Relaxed structures: Sr2BeN2

In Sr2BeN2, every Sr atom was replaced by Ca or Ba. Each began in the structure of Sr2BeN2, and the atoms and the lattice relaxed within its symmetry.

Sr2BeN2 (I4/mmm), relaxed in PBEsol (our DFT code):
{"group": "I4/mmm", "cell": {"a": 3.779, "c": 11.775}, "sites": [["Be", "2a", 0, 0, 0], ["N", "4e", 0, 0, 0.1312], ["Sr", "4e", 0, 0, 0.3482]]}

Sr2BeN2 (I4/mmm), relaxed in LDA (Quantum ESPRESSO):
{"group": "I4/mmm", "cell": {"a": 3.737, "c": 11.654}, "sites": [["Be", "2a", 0, 0, 0], ["N", "4e", 0, 0, 0.1313], ["Sr", "4e", 0, 0, 0.3483]]}

Sr2BeN2 (I4/mmm), relaxed in r2SCAN+D4 (our DFT code):
{"group": "I4/mmm", "cell": {"a": 3.804, "c": 11.81}, "sites": [["Be", "2a", 0, 0, 0], ["N", "4e", 0, 0, 0.1301], ["Sr", "4e", 0, 0, 0.3481]]}

Ca2BeN2 (I4/mmm), relaxed in r2SCAN (our DFT code):
{"group": "I4/mmm", "cell": {"a": 3.544, "c": 11.503}, "sites": [["Be", "2a", 0, 0, 0], ["Ca", "4e", 0, 0, 0.3442], ["N", "4e", 0, 0, 0.1334]]}

Ba2BeN2 (I4/mmm), relaxed in LDA (Quantum ESPRESSO):
{"group": "I4/mmm", "cell": {"a": 4.02, "c": 11.994}, "sites": [["Ba", "4e", 0, 0, 0.3502], ["Be", "2a", 0, 0, 0], ["N", "4e", 0, 0, 0.1278]]}

Ba2BeN2 (I4/mmm), relaxed in r2SCAN+D4 (our DFT code):
{"group": "I4/mmm", "cell": {"a": 4.09, "c": 12.122}, "sites": [["Ba", "4e", 0, 0, 0.3496], ["Be", "2a", 0, 0, 0], ["N", "4e", 0, 0, 0.1271]]}

Ca2BeN2 (I4/mmm), held on the lattice of Sr2BeN2, relaxed in r2SCAN (our DFT code):
{"group": "I4/mmm", "cell": {"a": 3.815, "c": 11.835}, "sites": [["Be", "2a", 0, 0, 0], ["Ca", "4e", 0, 0, 0.3397], ["N", "4e", 0, 0, 0.133]]}

Ca2BeN2 (I4/mmm), held on the lattice of Sr2BeN2, relaxed in PBEsol (our DFT code):
{"group": "I4/mmm", "cell": {"a": 3.779, "c": 11.775}, "sites": [["Be", "2a", 0, 0, 0], ["Ca", "4e", 0, 0, 0.34], ["N", "4e", 0, 0, 0.134]]}
